Relaxed structures: Fm-3m Na2Se(111) on C2/c Bi2Se3O10(100)

6 cells of Na2Se(111) on 2 of Bi2Se3O10(100), with [1-21] along [001]; the film is strained by +3.8% and −2.7% in the plane and −0.1% along its normal. The learned potential PET-MAD placed the film on the substrate, for up to three pairs of terminations. DFT then relaxed up to 6 Å on each side of the interface, with the rest of the substrate held and the rest of the film rigid, and the same atoms of each slab alone.

The interface (24 Bi, 60 Na, 120 O and 66 Se atoms), relaxed in r2SCAN+rVV10:
270
Lattice="0 8.0286 0 -14.8337 0 0 0 0 56" pbc="T T F"
O -12.103 4.581 6.878
O -4.686 4.581 6.878
O -10.008 6.294 7.401
O -2.591 6.294 7.401
Se -10.785 4.921 7.735
Se -3.368 4.921 7.735
O -9.779 3.587 7.949
O -2.362 3.587 7.949
O -8.781 1.399 9.167
O -1.364 1.399 9.167
Se -14.413 3.93 9.29
Se -6.996 3.93 9.29
Se -8.218 7.856 9.331
Se -0.801 7.856 9.331
O -11.251 4.991 9.414
O -3.834 4.991 9.414
O -14.043 5.569 9.546
O -6.626 5.569 9.546
Bi -10.189 2.897 10.13
Bi -2.772 2.897 10.13
O -13.271 3.025 10.171
O -5.854 3.025 10.171
Bi -12.301 6.809 10.233
Bi -4.884 6.809 10.233
O -9.388 7.113 10.343
O -1.971 7.113 10.343
O -14.353 0.028 10.536
O -6.937 0.028 10.536
O -8.277 3.883 10.505
O -0.86 3.883 10.505
O -11.957 0.779 11.799
O -4.54 0.779 11.799
O -9.436 1.629 12.047
O -2.019 1.629 12.047
O -10.316 4.747 11.978
O -2.9 4.747 11.978
O -12.781 5.735 12.022
O -5.364 5.735 12.022
Bi -13.88 1.98 12.118
Bi -6.463 1.98 12.118
Bi -8.545 6.097 12.184
Bi -1.128 6.097 12.184
O -12.129 3.248 12.798
O -4.712 3.248 12.798
Se -10.63 0.907 12.987
Se -3.213 0.907 12.987
Se -11.681 4.854 13.036
Se -4.264 4.854 13.036
O -10.244 7.267 12.987
O -2.827 7.267 12.987
O -14.746 3.872 13.456
O -7.329 3.872 13.456
O -7.504 7.886 13.456
O -0.087 7.886 13.456
O -13.108 1.313 14.569
O -5.691 1.313 14.569
O -9.143 5.327 14.569
O -1.726 5.327 14.569
Se -8.253 3.958 14.828
Se -0.836 3.958 14.828
Se -13.998 7.972 14.828
Se -6.581 7.972 14.828
O -9.143 2.588 15.087
O -1.726 2.588 15.087
O -13.108 6.603 15.087
O -5.691 6.603 15.087
O -7.504 0.029 16.201
O -0.087 0.029 16.201
O -14.746 4.043 16.201
O -7.329 4.043 16.201
Se -11.679 2.959 16.617
Se -4.262 2.959 16.617
Se -10.572 6.973 16.617
Se -3.155 6.973 16.617
O -10.188 0.603 16.673
O -2.772 0.603 16.673
O -12.062 4.617 16.673
O -4.645 4.617 16.673
Bi -8.496 1.843 17.482
Bi -1.079 1.843 17.482
Bi -13.754 5.857 17.482
Bi -6.337 5.857 17.482
O -12.877 2.198 17.577
O -5.461 2.198 17.577
O -9.373 6.212 17.577
O -1.956 6.212 17.577
O -10.399 3.033 17.831
O -2.982 3.033 17.831
O -11.851 7.047 17.831
O -4.435 7.047 17.831
O -8.143 3.907 19.092
O -0.726 3.907 19.092
O -14.107 7.921 19.092
O -6.691 7.921 19.092
O -9.169 0.728 19.346
O -1.752 0.728 19.346
O -13.082 4.742 19.346
O -5.665 4.742 19.346
Bi -12.205 1.083 19.442
Bi -4.788 1.083 19.442
Bi -10.046 5.097 19.442
Bi -2.629 5.097 19.442
O -13.897 2.323 20.25
O -6.48 2.323 20.25
Se -14.28 3.981 20.307
Se -6.863 3.981 20.307
O -8.354 6.337 20.25
O -0.937 6.337 20.25
Se -7.971 7.996 20.307
Se -0.554 7.996 20.307
O -11.213 2.897 20.723
O -3.796 2.897 20.723
O -11.038 6.911 20.723
O -3.621 6.911 20.723
O -12.851 0.337 21.837
O -5.434 0.337 21.837
O -9.399 4.352 21.837
O -1.982 4.352 21.837
Se -10.289 2.982 22.095
Se -2.872 2.982 22.095
Se -11.961 6.997 22.095
Se -4.545 6.997 22.095
O -9.399 1.613 22.354
O -1.982 1.613 22.354
O -12.851 5.627 22.354
O -5.434 5.627 22.354
O -11.213 3.068 23.468
O -3.796 3.068 23.468
O -11.038 7.082 23.468
O -3.621 7.082 23.468
Se -6.814 2.14 23.86
Se -7.815 6.09 23.871
Se -0.438 6.081 23.944
O -8.294 7.717 23.884
O -0.869 7.739 23.907
Se -14.204 2.135 23.968
O -6.402 3.744 24.238
O -13.843 3.735 24.44
Bi -9.997 0.815 24.782
Bi -2.533 0.831 24.754
O -8.239 2.247 24.85
O -0.895 2.298 24.802
Bi -4.557 4.988 24.799
O -9.022 5.296 24.79
O -1.679 5.354 24.83
O -5.775 1.221 24.864
Bi -12.072 5.088 24.862
O -13.274 1.171 25.011
O -6.542 6.198 25.103
O -14.005 6.208 25.177
O -11.432 6.901 26.326
O -10.132 2.988 26.435
O -2.781 3.123 26.377
O -4.124 6.904 26.414
Bi -8.209 4.061 26.475
Bi -0.71 4.008 26.621
O -9.032 7.777 26.577
Bi -6.158 0.153 26.727
O -1.684 7.847 26.654
O -5.188 3.986 26.782
O -12.469 4.079 26.872
Bi -13.839 0.501 27.075
O -14.823 2.21 27.333
O -4.448 1.447 27.351
O -7.503 1.911 27.36
O -11.894 1.493 27.512
Se -10.225 6.997 27.545
Se -4.008 3.074 27.599
Se -11.366 3.097 27.7
O -9.593 5.427 27.704
Se -2.869 7.081 27.65
O -2.317 5.529 27.861
Se -7.678 1.736 29.054
O -6.494 0.614 29.328
O -9.161 1.159 29.363
O -7.418 3.262 29.544
O -1.285 3.287 29.511
O -14.577 0.969 29.662
O -13.411 3.425 29.675
Se -14.749 2.567 30.076
Na -2.829 4.158 31.086
Na -5.29 0.146 31.297
Na -11.992 4.213 31.268
Na -9.866 0.175 31.364
Na -0.078 7.614 31.374
Na -7.527 4.135 31.596
Se -0.103 2.584 32.43
Se -2.563 6.683 32.424
Se -5.018 2.768 32.474
Se -12.437 6.718 32.486
Se -7.529 6.798 32.542
Se -9.955 2.78 32.602
Na -2.766 1.325 33.396
Na -5.051 5.489 33.435
Na -12.269 1.366 33.451
Na -7.502 1.461 33.491
Na -9.944 5.514 33.506
Na -0.085 5.455 33.49
Na -9.946 2.737 35.441
Na -5.054 2.742 35.381
Na -12.422 6.706 35.401
Na -7.498 6.735 35.413
Na -2.589 6.701 35.374
Na -0.085 2.686 35.676
Se -12.446 1.403 36.402
Se -7.501 1.403 36.402
Se -2.557 1.403 36.402
Se -9.974 5.418 36.402
Se -5.029 5.418 36.402
Se -0.085 5.418 36.402
Na -9.973 0.092 37.375
Na -5.029 0.092 37.375
Na -0.084 0.092 37.375
Na -12.446 4.106 37.375
Na -7.501 4.106 37.375
Na -2.557 4.106 37.375
Na -12.446 1.377 39.316
Na -7.501 1.377 39.316
Na -2.557 1.377 39.316
Na -9.973 5.391 39.316
Na -5.029 5.391 39.316
Na -0.084 5.391 39.316
Se -9.974 0.065 40.288
Se -5.029 0.065 40.288
Se -0.085 0.065 40.288
Se -12.446 4.08 40.288
Se -7.501 4.08 40.288
Se -2.557 4.08 40.288
Na -9.973 2.768 41.26
Na -5.029 2.768 41.26
Na -0.084 2.768 41.26
Na -12.446 6.782 41.26
Na -7.501 6.782 41.26
Na -2.557 6.782 41.26
Na -9.973 0.039 43.202
Na -5.029 0.039 43.202
Na -0.084 0.039 43.202
Na -12.446 4.053 43.202
Na -7.501 4.053 43.202
Na -2.557 4.053 43.202
Se -9.974 2.741 44.174
Se -5.029 2.741 44.174
Se -0.085 2.741 44.174
Se -12.446 6.756 44.174
Se -7.501 6.756 44.174
Se -2.557 6.756 44.174
Na -12.452 1.431 45.148
Na -7.507 1.431 45.148
Na -2.563 1.431 45.148
Na -9.979 5.445 45.148
Na -5.035 5.445 45.148
Na -0.09 5.445 45.148
Na -9.965 2.72 47.068
Na -5.02 2.72 47.068
Na -0.076 2.72 47.068
Na -12.437 6.734 47.068
Na -7.493 6.734 47.068
Na -2.548 6.734 47.068
Se -12.442 1.399 48.092
Se -7.497 1.399 48.092
Se -2.553 1.399 48.092
Se -9.969 5.413 48.092
Se -5.025 5.413 48.092
Se -0.08 5.413 48.092
Na -9.971 0.087 48.955
Na -5.027 0.087 48.955
Na -0.082 0.087 48.955
Na -12.444 4.101 48.955
Na -7.499 4.101 48.955
Na -2.555 4.101 48.955

The strained slab of Fm-3m Na2Se(111) alone (60 Na and 30 Se atoms), relaxed in r2SCAN+rVV10:
90
Lattice="0 8.0286 0 -14.8337 0 0 0 0 30.72" pbc="T T F"
Na -10.032 0.1 6.705
Na -5.085 0.099 6.703
Na -0.14 0.101 6.708
Na -12.5 4.115 6.706
Na -7.559 4.115 6.702
Na -2.613 4.111 6.701
Se -10.029 2.802 7.559
Se -5.086 2.802 7.56
Se -0.141 2.804 7.556
Se -12.5 6.817 7.561
Se -7.555 6.816 7.558
Se -2.612 6.817 7.557
Na -12.501 1.483 8.575
Na -7.553 1.484 8.574
Na -2.616 1.482 8.574
Na -10.024 5.498 8.574
Na -5.085 5.499 8.576
Na -0.144 5.497 8.575
Na -10.034 2.755 10.489
Na -5.087 2.759 10.493
Na -0.143 2.757 10.487
Na -12.505 6.771 10.49
Na -7.564 6.772 10.492
Na -2.613 6.773 10.491
Se -12.504 1.452 11.466
Se -7.56 1.452 11.466
Se -2.615 1.452 11.466
Se -10.032 5.466 11.466
Se -5.088 5.466 11.466
Se -0.143 5.466 11.466
Na -10.032 0.14 12.439
Na -5.087 0.14 12.439
Na -0.143 0.14 12.439
Na -12.504 4.155 12.439
Na -7.56 4.155 12.439
Na -2.615 4.155 12.439
Na -12.504 1.426 14.38
Na -7.56 1.426 14.38
Na -2.615 1.426 14.38
Na -10.032 5.44 14.38
Na -5.087 5.44 14.38
Na -0.143 5.44 14.38
Se -10.032 0.114 15.352
Se -5.088 0.114 15.352
Se -0.143 0.114 15.352
Se -12.504 4.128 15.352
Se -7.56 4.128 15.352
Se -2.615 4.128 15.352
Na -10.032 2.817 16.324
Na -5.087 2.817 16.324
Na -0.143 2.817 16.324
Na -12.504 6.831 16.324
Na -7.56 6.831 16.324
Na -2.615 6.831 16.324
Na -10.032 0.088 18.265
Na -5.087 0.088 18.265
Na -0.143 0.088 18.265
Na -12.504 4.102 18.265
Na -7.56 4.102 18.265
Na -2.615 4.102 18.265
Se -10.032 2.79 19.237
Se -5.088 2.79 19.237
Se -0.143 2.79 19.237
Se -12.504 6.804 19.237
Se -7.56 6.804 19.237
Se -2.615 6.804 19.237
Na -12.51 1.48 20.212
Na -7.566 1.48 20.212
Na -2.621 1.48 20.212
Na -10.038 5.494 20.212
Na -5.093 5.494 20.212
Na -0.149 5.494 20.212
Na -10.023 2.768 22.132
Na -5.079 2.768 22.132
Na -0.134 2.768 22.132
Na -12.496 6.782 22.132
Na -7.551 6.782 22.132
Na -2.607 6.782 22.132
Se -12.5 1.448 23.156
Se -7.556 1.448 23.156
Se -2.611 1.448 23.156
Se -10.028 5.462 23.156
Se -5.083 5.462 23.156
Se -0.139 5.462 23.156
Na -10.03 0.135 24.019
Na -5.085 0.135 24.019
Na -0.141 0.135 24.019
Na -12.502 4.15 24.019
Na -7.558 4.15 24.019
Na -2.613 4.15 24.019
